Relaxed point defects in Ta5NbC4 (C2/m)

Each is one defect in a periodic cell, named by the atoms that it adds and removes. Nearby atoms may have rearranged, and its site needn't be the most stable one. Unless it was free, the lattice is the bulk crystal's, which may come from another functional.

Ni in place of one C atom (C23Nb6NiTa30), relaxed in r2SCAN:
60
Lattice="2.975 0 -12.135 8.306 -4.6665 -6.0646 -16.6121 0 12.1291" pbc="T T T"
Ta 2.982 -3.119 -12.124
C 2.567 -1.56 -10.653
Ta 4.695 -1.572 -10.023
C 0.084 -3.118 -9.609
C 0.09 0 -9.62
Nb 2.241 -3.117 -9.107
C 4.39 -3.12 -8.565
Ta 6.549 -3.122 -8.125
Ta -0.26 -1.558 -8.14
C 1.918 -1.519 -7.587
Ta -2.778 -3.099 -7.118
Ta -2.805 0 -7.125
Ta 1.565 -2.972 -6.143
Ta -5.324 -1.547 -6.059
Ta -1.04 -1.558 -5.018
C -5.739 -3.106 -4.589
C 1.085 -1.549 -4.577
C -5.734 0 -4.578
Ta -3.611 -3.094 -3.958
Ta -3.576 0 -3.991
C -1.435 -3.093 -3.536
C -8.222 -1.549 -3.544
C -1.406 0 -3.544
Nb 0.731 -3.056 -2.972
Nb -6.065 -1.55 -3.042
C 2.91 -3.116 -2.532
C -3.916 -1.546 -2.5
Ta -8.566 -3.109 -2.076
Ta -1.757 -1.544 -2.06
Ta -8.536 0 -2.052
C -6.388 -3.147 -1.523
C 0.411 -1.552 -1.481
C -6.4 0 -1.488
Ta -11.084 -1.567 -1.053
Ta -4.24 -3.12 -1.027
Ta -4.281 0 -1.04
Ta -6.741 -1.694 -0.079
Ta -13.601 0 -0.005
Ta -9.346 -3.109 1.047
Ta -2.524 -1.557 1.042
Ta -9.702 0 1.036
Ni -7.413 0 1.282
C -7.221 -3.118 1.487
Ta -5.06 -3.117 2.079
Ta -5.004 0 2.089
C -9.741 -1.573 2.528
Nb -14.379 0 3.025
Nb -7.575 -1.611 3.093
C -5.396 -1.55 3.532
C -12.233 0 3.557
Ta -10.047 0 4.002
C -7.895 -3.115 4.583
C -7.903 0 4.578
Ta -12.546 -1.546 5.038
Ta -15.107 0 6.066
Ta -10.83 -3.11 7.106
Ta -10.841 0 7.106
Ta -13.366 -1.55 8.144
Nb -15.858 0 9.079
C -13.701 0 9.613

W in place of one Ta atom (C24Nb6Ta29W), relaxed in r2SCAN:
60
Lattice="2.975 0 -12.135 8.306 -4.6665 -6.0646 -16.6121 0 12.1291" pbc="T T T"
Ta 7.261 -3.112 -11.087
C 2.567 -1.537 -10.663
Ta 4.723 -1.544 -10.068
C 0.079 -3.108 -9.628
C 0.082 0 -9.624
Nb 2.231 -3.104 -9.11
Nb 2.231 0 -9.111
C 4.383 -3.106 -8.593
Ta -0.258 -1.557 -8.154
C 1.896 -1.554 -7.556
Ta -2.801 -3.12 -7.096
Ta -2.796 0 -7.108
Ta 1.487 -3.111 -6.067
Ta 1.487 0 -6.067
Ta 5.776 -3.12 -5.039
Ta -1.045 -1.555 -5.022
C -5.739 -3.129 -4.598
C 1.079 -1.554 -4.579
C -5.741 0 -4.588
Ta -3.583 -3.122 -4.004
Ta 3.233 -1.557 -3.981
Ta -3.586 0 -3.989
C -8.227 -1.558 -3.564
C -1.408 -3.106 -3.542
C -1.407 0 -3.546
Nb 0.744 -3.104 -3.025
Nb -6.075 -1.563 -3.046
C 2.896 -3.108 -2.507
C -3.924 -1.56 -2.528
Ta -8.564 -3.11 -2.09
Ta -1.748 -1.544 -2.067
Ta -8.565 0 -2.084
C -6.41 -3.112 -1.491
C 0.408 -1.537 -1.472
C -6.412 0 -1.501
Ta -4.286 -3.112 -1.048
Ta -11.107 -1.546 -1.031
Ta -4.291 0 -1.05
Ta 0 -3.099 0
Ta -6.819 -1.556 -0.003
W 0 0 0
Ta -2.53 -1.546 1.025
Ta -9.346 0 1.044
C -7.227 -3.112 1.485
C -7.225 0 1.495
Ta -5.073 -3.11 2.084
Ta -5.072 0 2.079
C -9.714 -1.56 2.522
Nb -7.562 -1.563 3.04
C -12.23 0 3.54
C -5.41 -1.558 3.558
Ta -10.054 -3.122 3.998
Ta -10.051 0 3.983
C -7.898 -3.129 4.592
C -7.896 0 4.582
Ta -12.592 -1.555 5.016
Ta -8.306 -1.567 6.065
Ta -10.841 0 7.102
Nb -15.868 0 9.105
C -13.719 0 9.618

W in place of one Nb atom (C24Nb5Ta30W), relaxed in r2SCAN:
60
Lattice="2.975 0 -12.135 8.306 -4.6665 -6.0646 -16.6121 0 12.1291" pbc="T T T"
Ta 2.97 -3.101 -12.125
Ta 2.972 0 -12.126
Ta 7.262 -3.112 -11.095
C 2.56 -1.539 -10.629
Ta 4.718 -1.55 -10.052
C 0.081 -3.108 -9.619
C 0.103 0 -9.613
Nb 2.231 -3.103 -9.101
W 2.231 0 -9.101
C 4.382 -3.108 -8.583
Ta -0.256 -1.55 -8.151
C 1.902 -1.539 -7.574
Ta -2.799 -3.112 -7.107
Ta -2.803 0 -7.109
Ta 1.492 -3.101 -6.077
Ta -5.336 -1.566 -6.06
Ta 1.49 0 -6.076
Ta 5.773 -3.116 -5.024
Ta -1.044 -1.554 -5.031
C -5.746 -3.128 -4.564
C 1.081 -1.555 -4.582
C -5.743 0 -4.58
Ta -3.588 -3.116 -3.987
Ta 3.235 -1.556 -3.984
Ta -3.587 0 -3.989
C -1.409 -3.112 -3.554
C -8.225 -1.558 -3.555
C -1.408 0 -3.553
Nb 0.744 -3.111 -3.034
Nb -6.075 -1.563 -3.037
Nb 0.744 0 -3.034
C 2.897 -3.112 -2.514
C -3.924 -1.558 -2.519
Ta -8.562 -3.116 -2.086
Ta -1.748 -1.556 -2.083
Ta -8.563 0 -2.085
C -6.404 -3.128 -1.509
C 0.406 -1.555 -1.485
C -6.406 0 -1.493
Ta -4.285 -3.116 -1.044
Ta -11.105 -1.554 -1.043
Ta -4.282 0 -1.045
Ta -6.814 -1.566 -0.013
Ta -2.533 -1.551 1.041
Ta -9.346 0 1.035
C -7.225 -3.111 1.483
C -7.218 0 1.478
Ta -5.071 -3.11 2.081
Ta -5.065 0 2.077
C -9.715 -1.555 2.511
Nb -7.562 -1.556 3.031
C -12.253 0 3.54
C -5.409 -1.555 3.551
Ta -10.054 -3.11 3.981
Ta -10.06 0 3.985
C -7.9 -3.111 4.579
C -7.907 0 4.584
Ta -12.591 -1.551 5.021
Ta -10.842 0 7.107
C -13.716 0 9.615

W in place of one C atom (C23Nb6Ta30W), relaxed in r2SCAN:
60
Lattice="2.975 0 -12.135 8.306 -4.6665 -6.0646 -16.6121 0 12.1291" pbc="T T T"
Ta 5.446 -1.646 -13.191
Ta 7.25 -3.159 -11.099
C 2.536 -1.554 -10.634
Ta 4.625 -1.64 -10.008
C 0.082 -0.015 -9.567
C 0.094 -3.123 -9.536
Nb 2.259 -3.128 -9.073
C 4.423 -3.163 -8.536
Ta 6.578 -3.163 -8.124
Ta -0.214 -1.58 -8.046
C 1.986 -1.498 -7.572
C 1.909 -4.605 -7.438
Ta -2.784 -3.088 -7.108
Ta -2.836 -0.025 -7.09
Ta 2.378 -2.892 -6.075
W 0.272 -3.813 -5.537
Ta 5.734 -3.13 -4.997
Ta -1.051 -1.509 -5.027
C 1.125 -1.658 -4.661
C -5.752 -3.105 -4.579
C -5.742 -0.019 -4.554
Ta -3.614 -3.091 -3.974
Ta -3.58 -0.022 -3.999
C -1.379 -3.176 -3.671
C -8.208 -1.572 -3.523
C -1.395 -0.004 -3.532
Nb -6.072 -4.651 -3.008
Nb -6.072 -1.547 -2.994
Nb 0.769 -3.086 -2.943
C -3.915 -4.631 -2.543
C 2.929 -3.164 -2.505
C -3.899 -1.576 -2.524
Ta -1.726 -1.595 -2.11
Ta -8.547 -3.121 -2.031
Ta -8.571 -0.032 -2.016
C -6.37 -3.098 -1.461
C 0.377 -1.563 -1.477
Ta -4.226 -3.108 -1.021
Ta -4.166 -0.072 -1.036
Ta -6.714 -4.642 0.031
Ta -0.036 -3.143 0.018
Ta -6.792 -1.588 0.002
Ta -13.601 -0.008 0.005
Ta -10.074 -0.253 0.974
Ta -2.527 -4.648 1.09
Ta -2.531 -1.58 1.091
C -7.233 -3.104 1.486
Ta -5.051 -3.114 2.104
Ta -5.008 -0.042 2.124
C -9.754 -1.642 2.549
Nb -7.578 -1.576 3.023
C -5.407 -4.656 3.606
C -5.388 -1.567 3.576
Ta -10.026 0 3.957
C -7.882 -3.112 4.565
C -7.915 -0.015 4.569
Ta -12.327 -1.46 5.034
Ta -8.341 -1.552 6.063
Ta -13.322 -1.533 8.238
Nb -15.845 -0.002 9.08
